Orthorhombic Nb5VRhAu from first principles

Nb5VRhAu was built from V6IrAu (Pm-3; itself a constructed crystal) by replacing 83.3% of the V by Nb in an ordered pattern, then replacing Ir by Rh.

r2SCAN: meta-GGA DFT (our DFT code), gave the structure
HSE06: hybrid DFT (our DFT code), relaxed for itself
PBEsol: plane-wave DFT (our DFT code), relaxed for itself
PET-OMat-S: machine-learned potential, relaxed for itself

Computing times, on virtual CPUs of a shared AMD EPYC server
Method | k-points | One run
r2SCAN (our DFT code) | 7×7×7 | 1.8 min on 1 CPU
r2SCAN (VASP) | 7×7×7 | not given
PBEsol (our DFT code) | 7×7×7 | 59 s on 1 CPU
r2SCAN+rVV10 (our DFT code) | 7×7×7 | 50 s on 1 CPU
HSE06 (our DFT code) | 6×6×6 | 2 min on 4 CPUs
PET-OMat-S | n/a | under 1 s on 1 CPU
One run is the wall time to compute the 8-atom cell from scratch, at fixed geometry with those k-points, plus any analysis of its bands, orbitals and charges, which differs between methods.

HSE06 tends to make a metal's bands too wide and its moments too large, so a GGA is often nearer to measurement. The density of states is a broadened average over interpolated bands, and can be 20% or more from the value at the Fermi level itself.

Formation energy (eV/atom): r2SCAN gives −0.196, HSE06 gives −0.216, PBEsol gives −0.186, PET-OMat-S gives −0.151
Volume per atom (Å³): r2SCAN gives 16.83, HSE06 gives 16.63, PBEsol gives 16.45, PET-OMat-S gives 17.11
Bulk modulus (GPa): PET-OMat-S gives 185
Density of states at E_F (states/eV per atom): r2SCAN gives 1.05, HSE06 gives 0.77, PBEsol gives 1.07

It has no band gap in r2SCAN, and the states at the Fermi level are mainly Nb d and V d. It has none in HSE06 either.

At 0 K, PET-OMat-S finds no imaginary vibration in a supercell of 64 atoms.

Orthorhombic, Pmm2 (No. 25), with a = 5.133 Å, b = 5.140 Å, c = 5.103 Å
Nb 2h (1/2, 0.246, 0.002), 1b (0, 1/2, 0.758), 2e (0.244, 0, 0.496)
V 1b (0, 1/2, 0.248)
Rh 1a (0, 0, 0.002)
Au 1d (1/2, 1/2, 0.496)